Relaxed surfaces of Ni3Rh3O8 (P4332)

Miller indices refer to the conventional cell with roughly a = 8.4 Å. A slab's termination, or an adsorbate's site, needn't be the most stable one. Unless it was free, the lattice is the bulk crystal's, which may come from another functional.

A (100) slab (24 Ni, 64 O and 24 Rh atoms, net moment 23.8 μB), relaxed in r2SCAN with the first 57 atoms held:
112
Lattice="8.4057 0 0 -0.1313 8.4047 0 0 0 31.1464" pbc="T T F"
Ni 6.317 1.998 6.539
O 7.601 3.115 6.901
O 5.118 0.783 7.018
O 1.35 0.946 7.042
Rh 1.214 2.94 7.009
Rh 7.378 5.135 6.996
O 5.364 5.183 7.028
Rh 5.222 7.133 7.022
O 7.232 7.093 7.041
Ni 3.205 0.871 7.098
O 3.168 2.767 7.071
O 0.976 4.961 7.085
O 3.222 7.362 7.1
Ni 0.029 8.223 7.949
Ni 4.266 3.978 7.966
O 1.049 3.076 8.95
O 7.442 4.981 8.951
O 5.179 7.241 8.996
O 3.364 0.804 9.091
Rh 5.372 0.884 9.094
O 7.435 0.944 9.128
Ni 7.452 2.971 9.057
Rh 1.078 5.092 9.073
Rh 3.138 7.203 9.081
O 5.432 2.912 9.154
O 3.123 5.146 9.163
O 1.123 7.127 9.182
Ni 2.218 1.953 10.101
Ni 6.366 6.146 10.131
O 5.493 0.968 11.118
O 7.453 2.909 11.113
O 3.134 7.135 11.123
O 1.175 0.789 11.248
Rh 7.545 0.873 11.159
Rh 5.413 3.003 11.186
O 1.213 5.148 11.152
Rh 3.251 5.101 11.212
Ni 1.126 7.186 11.186
O 7.492 7.242 11.219
O 3.377 3.05 11.253
O 5.288 5.041 11.258
Ni 0.135 4.004 12.24
Ni 4.283 8.196 12.271
O 7.62 0.748 13.209
O 5.343 3.039 13.204
O 3.367 4.981 13.244
O 1.064 7.218 13.191
Rh 1.259 0.83 13.277
O 3.283 0.922 13.342
O 1.279 2.878 13.349
Rh 3.327 2.951 13.298
Ni 5.375 5.043 13.296
Rh 7.453 7.115 13.257
O 7.415 5.075 13.352
O 5.437 7.047 13.359
Ni 6.466 1.889 14.324
Ni 2.219 6.112 14.323
O 1.332 0.873 15.311
O 3.272 2.864 15.331
O 5.449 5.076 15.308
O 7.409 7.032 15.31
Ni 3.376 0.825 15.396
Rh 1.239 2.901 15.392
Rh 7.487 4.979 15.38
Rh 5.361 7.108 15.376
O 5.419 0.735 15.459
O 7.617 2.944 15.458
O 1.134 4.939 15.463
O 3.331 7.182 15.462
Ni 4.414 3.925 16.476
Ni 0.146 8.16 16.463
O 3.465 0.756 17.435
O 1.2 2.954 17.39
O 7.569 4.891 17.392
O 5.319 7.144 17.407
Rh 5.507 0.789 17.494
O 7.534 0.869 17.531
Ni 7.585 2.877 17.478
Rh 1.197 4.993 17.514
Rh 3.278 7.126 17.497
O 5.586 2.79 17.55
O 3.23 5.08 17.556
O 1.251 7.011 17.586
Ni 2.323 1.891 18.549
Ni 6.542 6.076 18.513
O 5.648 0.844 19.541
O 7.587 2.825 19.499
O 3.281 7.01 19.526
Rh 7.694 0.793 19.607
Rh 5.57 2.902 19.594
O 5.417 4.917 19.575
O 1.331 5.042 19.55
Rh 3.395 4.985 19.578
Ni 1.252 7.078 19.629
O 1.331 0.692 19.719
O 3.524 2.938 19.692
O 7.64 7.172 19.738
Ni 4.424 8.06 20.745
Ni 0.226 3.934 20.758
O 7.836 0.659 21.592
O 1.465 2.821 21.65
O 5.462 3.074 21.568
Ni 5.558 4.98 21.573
O 5.554 6.858 21.627
Rh 1.413 0.859 21.682
O 3.427 0.857 21.665
Rh 3.482 2.807 21.666
O 3.648 4.867 21.657
O 7.406 5.052 21.65
Rh 7.509 7.042 21.683
O 1.127 7.237 21.778
Ni 2.419 6.093 22.064

A (100) slab with H2O added as an adsorbate (2 H, 24 Ni, 65 O and 24 Rh atoms, net moment 23.8 μB), relaxed in r2SCAN with the first 57 atoms held:
115
Lattice="8.4057 0 0 -0.1313 8.4047 0 0 0 31.1464" pbc="T T F"
Ni 2.413 6.058 6.587
O 1.13 7.211 6.877
Rh 1.416 0.833 6.978
O 3.431 0.817 6.988
O 1.456 2.793 6.999
Rh 3.473 2.765 6.984
O 3.64 4.824 6.975
O 7.402 5.021 7.005
O 5.557 6.821 7.026
Rh 7.512 7.011 6.977
O 7.841 0.628 7.061
O 5.451 3.031 7.064
Ni 5.552 4.941 7.062
Ni 0.223 3.907 7.896
Ni 4.435 8.029 7.912
O 1.338 0.664 8.943
O 7.653 7.148 8.92
Rh 7.699 0.766 9.049
O 3.511 2.9 8.962
Rh 5.563 2.867 9.044
Ni 1.259 7.052 9.025
O 5.655 0.814 9.117
O 7.58 2.8 9.148
Rh 3.389 4.947 9.058
O 5.4 4.872 9.057
O 1.332 5.016 9.094
O 3.291 6.973 9.118
Ni 2.349 1.824 10.142
Ni 6.497 6.017 10.112
O 7.555 0.858 11.116
O 5.582 2.803 11.076
Rh 1.219 4.978 11.129
O 3.255 5.045 11.081
O 1.29 6.995 11.062
Rh 3.305 7.091 11.149
O 3.498 0.711 11.214
Rh 5.525 0.787 11.169
Ni 7.585 2.867 11.168
O 1.182 2.961 11.23
O 7.586 4.907 11.224
O 5.353 7.143 11.221
Ni 4.415 3.909 12.195
Ni 0.166 8.133 12.194
O 5.43 0.725 13.193
Rh 1.239 2.898 13.248
O 7.615 2.951 13.176
O 1.14 4.941 13.165
O 3.35 7.166 13.176
Ni 3.382 0.808 13.259
O 1.334 0.875 13.342
O 3.266 2.855 13.325
Rh 7.493 4.984 13.259
O 5.458 5.074 13.342
Rh 5.373 7.103 13.27
O 7.418 7.036 13.353
Ni 6.466 1.889 14.323
Ni 2.219 6.112 14.324
O 3.306 0.91 15.306
O 1.278 2.854 15.295
O 7.397 5.071 15.289
O 5.438 7.064 15.287
O 7.631 0.749 15.433
Rh 1.272 0.81 15.363
Rh 3.331 2.945 15.352
O 5.347 3.031 15.441
O 3.356 4.983 15.407
Ni 5.378 5.045 15.35
Rh 7.457 7.112 15.392
O 1.071 7.188 15.466
Ni 0.18 4.044 16.425
Ni 4.306 8.192 16.405
O 1.196 0.773 17.376
O 3.391 3.06 17.388
O 5.3 5.054 17.354
O 7.496 7.242 17.419
Rh 7.573 0.877 17.491
O 5.532 0.983 17.544
O 7.479 2.922 17.543
Rh 5.439 3.021 17.471
Rh 3.277 5.111 17.451
O 3.143 7.137 17.533
Ni 1.127 7.182 17.493
O 1.253 5.177 17.568
Ni 2.216 1.954 18.502
Ni 6.407 6.111 18.541
O 7.49 0.973 19.524
O 5.496 2.967 19.499
O 3.216 5.177 19.501
O 1.179 7.156 19.499
O 3.404 0.848 19.558
Rh 5.423 0.928 19.558
Ni 7.531 3.008 19.59
Rh 1.174 5.118 19.626
Rh 3.203 7.239 19.566
O 5.261 7.299 19.634
O 1.154 3.099 19.719
O 7.562 5.037 19.736
Ni 4.331 3.998 20.696
Ni 0.072 8.253 20.718
Ni 3.26 0.903 21.549
O 5.17 0.808 21.63
O 1.4 0.963 21.63
O 3.238 2.794 21.614
O 1.071 4.986 21.623
O 7.306 7.122 21.627
Rh 5.273 7.166 21.642
O 3.281 7.389 21.557
Rh 1.28 2.961 21.666
O 5.439 5.196 21.665
Rh 7.471 5.166 21.688
O 7.671 3.144 21.76
Ni 6.391 2.011 22.078
H 5.011 5.868 23.627
O 4.924 6.835 23.726
H 3.963 6.978 23.705

A (100) slab with H2O added as an adsorbate (2 H, 24 Ni, 65 O and 24 Rh atoms, net moment 23.8 μB), relaxed in r2SCAN with the first 57 atoms held:
115
Lattice="8.4057 0 0 -0.1313 8.4047 0 0 0 31.1464" pbc="T T F"
Ni 6.317 1.998 6.539
O 7.601 3.115 6.901
O 5.118 0.783 7.018
O 1.35 0.946 7.042
Rh 1.214 2.94 7.009
Rh 7.378 5.135 6.996
O 5.364 5.183 7.028
Rh 5.222 7.133 7.022
O 7.232 7.093 7.041
Ni 3.205 0.871 7.098
O 3.168 2.767 7.071
O 0.976 4.961 7.085
O 3.222 7.362 7.1
Ni 0.029 8.223 7.949
Ni 4.266 3.978 7.966
O 1.049 3.076 8.95
O 7.442 4.981 8.951
O 5.179 7.241 8.996
O 3.364 0.804 9.091
Rh 5.372 0.884 9.094
O 7.435 0.944 9.128
Ni 7.452 2.971 9.057
Rh 1.078 5.092 9.073
Rh 3.138 7.203 9.081
O 5.432 2.912 9.154
O 3.123 5.146 9.163
O 1.123 7.127 9.182
Ni 2.218 1.953 10.101
Ni 6.366 6.146 10.131
O 5.493 0.968 11.118
O 7.453 2.909 11.113
O 3.134 7.135 11.123
O 1.175 0.789 11.248
Rh 7.545 0.873 11.159
Rh 5.413 3.003 11.186
O 1.213 5.148 11.152
Rh 3.251 5.101 11.212
Ni 1.126 7.186 11.186
O 7.492 7.242 11.219
O 3.377 3.05 11.253
O 5.288 5.041 11.258
Ni 0.135 4.004 12.24
Ni 4.283 8.196 12.271
O 7.62 0.748 13.209
O 5.343 3.039 13.204
O 3.367 4.981 13.244
O 1.064 7.218 13.191
Rh 1.259 0.83 13.277
O 3.283 0.922 13.342
O 1.279 2.878 13.349
Rh 3.327 2.951 13.298
Ni 5.375 5.043 13.296
Rh 7.453 7.115 13.257
O 7.415 5.075 13.352
O 5.437 7.047 13.359
Ni 6.466 1.889 14.324
Ni 2.219 6.112 14.323
O 1.333 0.873 15.31
O 3.271 2.864 15.33
O 5.449 5.077 15.307
O 7.411 7.033 15.31
Ni 3.377 0.825 15.394
Rh 1.238 2.901 15.391
Rh 7.486 4.981 15.382
Rh 5.363 7.109 15.377
O 5.421 0.735 15.459
O 7.615 2.946 15.46
O 1.133 4.939 15.461
O 3.334 7.183 15.459
Ni 4.415 3.924 16.473
Ni 0.147 8.161 16.463
O 3.467 0.754 17.433
O 1.194 2.952 17.389
O 7.569 4.893 17.396
O 5.323 7.144 17.411
Rh 5.51 0.788 17.494
O 7.535 0.872 17.528
Ni 7.583 2.88 17.48
Rh 1.195 4.994 17.511
Rh 3.281 7.124 17.492
O 5.585 2.791 17.553
O 3.231 5.077 17.554
O 1.255 7.01 17.574
Ni 2.33 1.897 18.541
Ni 6.545 6.08 18.533
O 5.651 0.843 19.541
O 7.586 2.838 19.499
O 1.329 5.044 19.545
O 3.281 7.008 19.52
Rh 7.697 0.801 19.6
Rh 5.57 2.901 19.595
O 5.412 4.914 19.567
Rh 3.392 4.983 19.576
Ni 1.25 7.086 19.614
O 1.335 0.706 19.707
O 3.526 2.935 19.694
O 7.656 7.183 19.712
Ni 4.423 8.056 20.742
Ni 0.229 3.943 20.759
O 7.841 0.663 21.578
O 5.464 3.072 21.573
Ni 5.556 4.974 21.568
Rh 1.417 0.868 21.673
O 3.43 0.855 21.671
O 1.463 2.831 21.661
Rh 3.481 2.804 21.668
O 3.651 4.859 21.661
O 7.401 5.043 21.69
O 5.547 6.851 21.66
Rh 7.518 7.051 21.691
O 1.138 7.249 21.747
Ni 2.426 6.102 22.014
O 7.312 6.868 23.808
H 6.352 7.006 23.848
H 7.43 5.907 23.865

A (100) slab with H2O added as an adsorbate (2 H, 24 Ni, 65 O and 24 Rh atoms, net moment 23.8 μB), relaxed in r2SCAN with the first 57 atoms held:
115
Lattice="8.4057 0 0 -0.1313 8.4047 0 0 0 31.1464" pbc="T T F"
Ni 2.413 6.058 6.587
O 1.13 7.211 6.877
Rh 1.416 0.833 6.978
O 3.431 0.817 6.988
O 1.456 2.793 6.999
Rh 3.473 2.765 6.984
O 3.64 4.824 6.975
O 7.402 5.021 7.005
O 5.557 6.821 7.026
Rh 7.512 7.011 6.977
O 7.841 0.628 7.061
O 5.451 3.031 7.064
Ni 5.552 4.941 7.062
Ni 0.223 3.907 7.896
Ni 4.435 8.029 7.912
O 1.338 0.664 8.943
O 7.653 7.148 8.92
Rh 7.699 0.766 9.049
O 3.511 2.9 8.962
Rh 5.563 2.867 9.044
Ni 1.259 7.052 9.025
O 5.655 0.814 9.117
O 7.58 2.8 9.148
Rh 3.389 4.947 9.058
O 5.4 4.872 9.057
O 1.332 5.016 9.094
O 3.291 6.973 9.118
Ni 2.349 1.824 10.142
Ni 6.497 6.017 10.112
O 7.555 0.858 11.116
O 5.582 2.803 11.076
Rh 1.219 4.978 11.129
O 3.255 5.045 11.081
O 1.29 6.995 11.062
Rh 3.305 7.091 11.149
O 3.498 0.711 11.214
Rh 5.525 0.787 11.169
Ni 7.585 2.867 11.168
O 1.182 2.961 11.23
O 7.586 4.907 11.224
O 5.353 7.143 11.221
Ni 4.415 3.909 12.195
Ni 0.166 8.133 12.194
O 5.43 0.725 13.193
Rh 1.239 2.898 13.248
O 7.615 2.951 13.176
O 1.14 4.941 13.165
O 3.35 7.166 13.176
Ni 3.382 0.808 13.259
O 1.334 0.875 13.342
O 3.266 2.855 13.325
Rh 7.493 4.984 13.259
O 5.458 5.074 13.342
Rh 5.373 7.103 13.27
O 7.418 7.036 13.353
Ni 6.466 1.889 14.323
Ni 2.219 6.112 14.324
O 3.305 0.914 15.308
O 1.284 2.857 15.297
Ni 5.381 5.045 15.349
O 7.397 5.07 15.288
O 5.436 7.057 15.288
O 7.63 0.75 15.435
Rh 1.271 0.812 15.362
Rh 3.336 2.947 15.354
O 3.362 4.984 15.402
Rh 7.456 7.113 15.393
O 5.355 3.036 15.455
O 1.069 7.191 15.461
Ni 0.176 4.043 16.424
Ni 4.314 8.205 16.401
O 5.307 5.062 17.35
O 1.199 0.774 17.374
O 3.399 3.063 17.39
Rh 3.283 5.114 17.442
O 7.502 7.242 17.424
Rh 7.576 0.879 17.49
Rh 5.445 3.026 17.482
O 3.15 7.14 17.517
Ni 1.135 7.176 17.481
O 5.533 0.991 17.554
O 7.486 2.924 17.551
O 1.264 5.16 17.557
Ni 2.226 1.951 18.502
Ni 6.416 6.1 18.547
O 7.499 0.97 19.524
O 5.507 2.971 19.522
O 3.225 5.184 19.488
O 1.207 7.133 19.477
O 3.42 0.864 19.584
Rh 5.443 0.941 19.577
Ni 7.543 3.002 19.6
Rh 1.183 5.106 19.619
Rh 3.22 7.249 19.562
O 5.275 7.31 19.643
O 1.178 3.079 19.727
O 7.573 5.049 19.738
Ni 0.132 8.252 20.635
Ni 4.32 4.035 20.687
O 3.325 7.41 21.548
O 5.271 0.848 21.633
Ni 3.321 0.922 21.58
O 3.273 2.822 21.642
O 1.072 4.974 21.62
O 5.451 5.221 21.61
Rh 5.308 7.176 21.619
O 1.44 0.955 21.699
Rh 1.31 2.977 21.677
O 7.669 3.093 21.676
Rh 7.46 5.124 21.69
O 7.345 7.118 21.676
Ni 6.55 1.889 22.428
H 7.48 8.156 22.925
H 0.268 0.835 23.052
O 7.758 0.641 23.379

A (100) slab with NH3 added as an adsorbate (3 H, 1 N, 24 Ni, 64 O and 24 Rh atoms, net moment 23.8 μB), relaxed in r2SCAN with the first 57 atoms held:
116
Lattice="8.4057 0 0 -0.1313 8.4047 0 0 0 31.1464" pbc="T T F"
Ni 2.413 6.058 6.587
O 1.13 7.211 6.877
Rh 1.416 0.833 6.978
O 3.431 0.817 6.988
O 1.456 2.793 6.999
Rh 3.473 2.765 6.984
O 3.64 4.824 6.975
O 7.402 5.021 7.005
O 5.557 6.821 7.026
Rh 7.512 7.011 6.977
O 7.841 0.628 7.061
O 5.451 3.031 7.064
Ni 5.552 4.941 7.062
Ni 0.223 3.907 7.896
Ni 4.435 8.029 7.912
O 1.338 0.664 8.943
O 7.653 7.148 8.92
Rh 7.699 0.766 9.049
O 3.511 2.9 8.962
Rh 5.563 2.867 9.044
Ni 1.259 7.052 9.025
O 5.655 0.814 9.117
O 7.58 2.8 9.148
Rh 3.389 4.947 9.058
O 5.4 4.872 9.057
O 1.332 5.016 9.094
O 3.291 6.973 9.118
Ni 2.349 1.824 10.142
Ni 6.497 6.017 10.112
O 7.555 0.858 11.116
O 5.582 2.803 11.076
Rh 1.219 4.978 11.129
O 3.255 5.045 11.081
O 1.29 6.995 11.062
Rh 3.305 7.091 11.149
O 3.498 0.711 11.214
Rh 5.525 0.787 11.169
Ni 7.585 2.867 11.168
O 1.182 2.961 11.23
O 7.586 4.907 11.224
O 5.353 7.143 11.221
Ni 4.415 3.909 12.195
Ni 0.166 8.133 12.194
O 5.43 0.725 13.193
Rh 1.239 2.898 13.248
O 7.615 2.951 13.176
O 1.14 4.941 13.165
O 3.35 7.166 13.176
Ni 3.382 0.808 13.259
O 1.334 0.875 13.342
O 3.266 2.855 13.325
Rh 7.493 4.984 13.259
O 5.458 5.074 13.342
Rh 5.373 7.103 13.27
O 7.418 7.036 13.353
Ni 6.466 1.889 14.323
Ni 2.219 6.112 14.324
O 3.303 0.914 15.306
O 1.273 2.854 15.29
Rh 3.325 2.946 15.349
Ni 5.378 5.041 15.342
O 7.404 5.071 15.293
O 5.444 7.056 15.29
O 7.632 0.747 15.43
Rh 1.271 0.816 15.366
O 5.335 3.028 15.43
O 3.351 4.982 15.398
Rh 7.46 7.109 15.395
O 1.074 7.192 15.469
Ni 0.184 4.038 16.424
Ni 4.306 8.195 16.39
O 5.29 5.045 17.337
O 1.199 0.783 17.389
O 3.38 3.06 17.387
Rh 3.271 5.11 17.437
O 7.509 7.241 17.427
Rh 7.579 0.878 17.487
O 5.536 0.977 17.537
O 7.467 2.919 17.522
Rh 5.431 3.013 17.46
O 3.146 7.138 17.512
Ni 1.134 7.198 17.49
O 1.249 5.206 17.551
Ni 2.224 1.956 18.539
Ni 6.402 6.091 18.525
O 3.427 0.834 19.529
O 7.499 0.979 19.516
O 5.506 2.96 19.487
O 3.223 5.175 19.486
O 1.198 7.176 19.491
Rh 5.44 0.926 19.551
Ni 7.541 3.02 19.565
O 1.13 3.118 19.642
Rh 1.18 5.13 19.604
Rh 3.211 7.234 19.555
O 5.265 7.293 19.629
O 7.571 5.071 19.707
Ni 4.347 4.01 20.686
Ni 0.09 8.272 20.705
Ni 3.281 0.901 21.528
O 3.297 7.399 21.538
O 5.183 0.82 21.639
O 1.431 0.967 21.628
O 3.262 2.788 21.597
O 1.073 4.994 21.591
O 5.458 5.229 21.614
O 7.312 7.148 21.642
Rh 5.305 7.18 21.61
Rh 1.293 2.981 21.667
O 7.68 3.169 21.732
Rh 7.463 5.185 21.664
Ni 6.392 2.047 22.03
N 1.452 2.908 23.72
H 2.413 3.144 23.949
H 1.26 1.955 24.017
H 0.825 3.544 24.199

A (100) slab with NH3 added as an adsorbate (3 H, 1 N, 24 Ni, 64 O and 24 Rh atoms, net moment 23.8 μB), relaxed in r2SCAN with the first 57 atoms held:
116
Lattice="8.4057 0 0 -0.1313 8.4047 0 0 0 31.1464" pbc="T T F"
Ni 6.317 1.998 6.539
O 7.601 3.115 6.901
O 5.118 0.783 7.018
O 1.35 0.946 7.042
Rh 1.214 2.94 7.009
Rh 7.378 5.135 6.996
O 5.364 5.183 7.028
Rh 5.222 7.133 7.022
O 7.232 7.093 7.041
Ni 3.205 0.871 7.098
O 3.168 2.767 7.071
O 0.976 4.961 7.085
O 3.222 7.362 7.1
Ni 0.029 8.223 7.949
Ni 4.266 3.978 7.966
O 1.049 3.076 8.95
O 7.442 4.981 8.951
O 5.179 7.241 8.996
O 3.364 0.804 9.091
Rh 5.372 0.884 9.094
O 7.435 0.944 9.128
Ni 7.452 2.971 9.057
Rh 1.078 5.092 9.073
Rh 3.138 7.203 9.081
O 5.432 2.912 9.154
O 3.123 5.146 9.163
O 1.123 7.127 9.182
Ni 2.218 1.953 10.101
Ni 6.366 6.146 10.131
O 5.493 0.968 11.118
O 7.453 2.909 11.113
O 3.134 7.135 11.123
O 1.175 0.789 11.248
Rh 7.545 0.873 11.159
Rh 5.413 3.003 11.186
O 1.213 5.148 11.152
Rh 3.251 5.101 11.212
Ni 1.126 7.186 11.186
O 7.492 7.242 11.219
O 3.377 3.05 11.253
O 5.288 5.041 11.258
Ni 0.135 4.004 12.24
Ni 4.283 8.196 12.271
O 7.62 0.748 13.209
O 5.343 3.039 13.204
O 3.367 4.981 13.244
O 1.064 7.218 13.191
Rh 1.259 0.83 13.277
O 3.283 0.922 13.342
O 1.279 2.878 13.349
Rh 3.327 2.951 13.298
Ni 5.375 5.043 13.296
Rh 7.453 7.115 13.257
O 7.415 5.075 13.352
O 5.437 7.047 13.359
Ni 6.466 1.889 14.324
Ni 2.219 6.112 14.323
O 1.338 0.866 15.315
O 3.271 2.862 15.329
O 5.449 5.078 15.307
O 7.414 7.031 15.307
Ni 3.376 0.824 15.39
Rh 1.238 2.898 15.393
Rh 7.485 4.981 15.381
Rh 5.365 7.108 15.376
O 5.42 0.734 15.456
O 7.615 2.945 15.465
O 1.132 4.936 15.455
O 3.339 7.183 15.455
Ni 4.409 3.929 16.471
Ni 0.131 8.164 16.467
O 3.462 0.757 17.428
O 1.199 2.968 17.392
O 7.565 4.898 17.398
O 5.327 7.145 17.412
Rh 5.502 0.79 17.491
O 7.523 0.886 17.528
O 5.574 2.79 17.543
Ni 7.577 2.89 17.481
Rh 1.189 5.002 17.503
O 3.223 5.085 17.544
Rh 3.28 7.13 17.488
O 1.26 7.025 17.557
Ni 2.312 1.881 18.534
Ni 6.536 6.075 18.542
O 5.637 0.846 19.537
O 7.568 2.843 19.496
O 5.391 4.909 19.547
O 1.313 5.053 19.536
O 3.262 7.014 19.515
Rh 7.682 0.801 19.6
Rh 5.553 2.9 19.584
Rh 3.373 4.989 19.566
Ni 1.233 7.089 19.603
O 1.321 0.696 19.709
O 3.504 2.941 19.674
O 7.646 7.187 19.681
Ni 0.214 3.953 20.747
Ni 4.411 8.057 20.735
Ni 5.541 4.975 21.549
O 7.826 0.665 21.584
O 5.446 3.072 21.564
O 3.637 4.862 21.65
O 5.533 6.845 21.625
Rh 1.408 0.873 21.671
O 3.419 0.86 21.67
O 1.446 2.836 21.651
Rh 3.463 2.809 21.653
O 7.383 5.042 21.663
Rh 7.504 7.052 21.699
O 1.124 7.252 21.773
Ni 2.414 6.103 22.002
N 7.385 6.958 23.759
H 7.433 5.975 24.013
H 6.489 7.336 24.051
H 8.134 7.456 24.226

A (100) slab (24 Ni, 64 O and 24 Rh atoms, net moment 23.8 μB), relaxed in r2SCAN with the first 57 atoms held:
112
Lattice="8.4057 0 0 -0.1313 8.4047 0 0 0 31.1464" pbc="T T F"
Ni 2.413 6.058 6.587
O 1.13 7.211 6.877
Rh 1.416 0.833 6.978
O 3.431 0.817 6.988
O 1.456 2.793 6.999
Rh 3.473 2.765 6.984
O 3.64 4.824 6.975
O 7.402 5.021 7.005
O 5.557 6.821 7.026
Rh 7.512 7.011 6.977
O 7.841 0.628 7.061
O 5.451 3.031 7.064
Ni 5.552 4.941 7.062
Ni 0.223 3.907 7.896
Ni 4.435 8.029 7.912
O 1.338 0.664 8.943
O 7.653 7.148 8.92
Rh 7.699 0.766 9.049
O 3.511 2.9 8.962
Rh 5.563 2.867 9.044
Ni 1.259 7.052 9.025
O 5.655 0.814 9.117
O 7.58 2.8 9.148
Rh 3.389 4.947 9.058
O 5.4 4.872 9.057
O 1.332 5.016 9.094
O 3.291 6.973 9.118
Ni 2.349 1.824 10.142
Ni 6.497 6.017 10.112
O 7.555 0.858 11.116
O 5.582 2.803 11.076
Rh 1.219 4.978 11.129
O 3.255 5.045 11.081
O 1.29 6.995 11.062
Rh 3.305 7.091 11.149
O 3.498 0.711 11.214
Rh 5.525 0.787 11.169
Ni 7.585 2.867 11.168
O 1.182 2.961 11.23
O 7.586 4.907 11.224
O 5.353 7.143 11.221
Ni 4.415 3.909 12.195
Ni 0.166 8.133 12.194
O 5.43 0.725 13.193
Rh 1.239 2.898 13.248
O 7.615 2.951 13.176
O 1.14 4.941 13.165
O 3.35 7.166 13.176
Ni 3.382 0.808 13.259
O 1.334 0.875 13.342
O 3.266 2.855 13.325
Rh 7.493 4.984 13.259
O 5.458 5.074 13.342
Rh 5.373 7.103 13.27
O 7.418 7.036 13.353
Ni 6.466 1.889 14.323
Ni 2.219 6.112 14.324
O 3.303 0.913 15.307
O 1.275 2.853 15.293
Ni 5.377 5.042 15.345
O 7.4 5.07 15.292
O 5.439 7.057 15.289
O 7.629 0.747 15.434
Rh 1.269 0.811 15.362
Rh 3.329 2.946 15.351
O 5.342 3.029 15.438
O 3.354 4.983 15.402
Rh 7.457 7.109 15.396
O 1.07 7.188 15.466
Ni 0.184 4.043 16.424
Ni 4.31 8.2 16.396
O 5.295 5.053 17.341
O 1.197 0.775 17.375
O 3.39 3.063 17.388
Rh 3.275 5.115 17.443
O 7.504 7.24 17.428
Rh 7.576 0.878 17.493
O 5.535 0.986 17.548
O 7.479 2.923 17.538
Rh 5.438 3.021 17.469
O 3.145 7.142 17.515
Ni 1.132 7.189 17.488
O 1.254 5.193 17.559
Ni 2.219 1.954 18.501
Ni 6.403 6.095 18.539
O 7.499 0.983 19.526
O 5.506 2.969 19.499
O 3.225 5.189 19.493
O 1.197 7.169 19.49
O 3.417 0.86 19.558
Rh 5.435 0.938 19.563
Ni 7.541 3.019 19.586
Rh 1.183 5.131 19.617
Rh 3.211 7.251 19.559
O 5.265 7.306 19.637
O 1.165 3.114 19.711
O 7.573 5.065 19.722
Ni 4.342 4.016 20.7
Ni 0.099 8.264 20.714
O 3.306 7.41 21.537
O 5.194 0.835 21.639
Ni 3.284 0.914 21.551
O 1.427 0.983 21.617
O 3.254 2.806 21.611
O 1.07 4.992 21.605
O 5.46 5.234 21.605
O 7.316 7.141 21.63
Rh 5.308 7.184 21.613
Rh 1.298 2.975 21.658
O 7.683 3.156 21.733
Rh 7.47 5.178 21.677
Ni 6.395 2.051 22.113
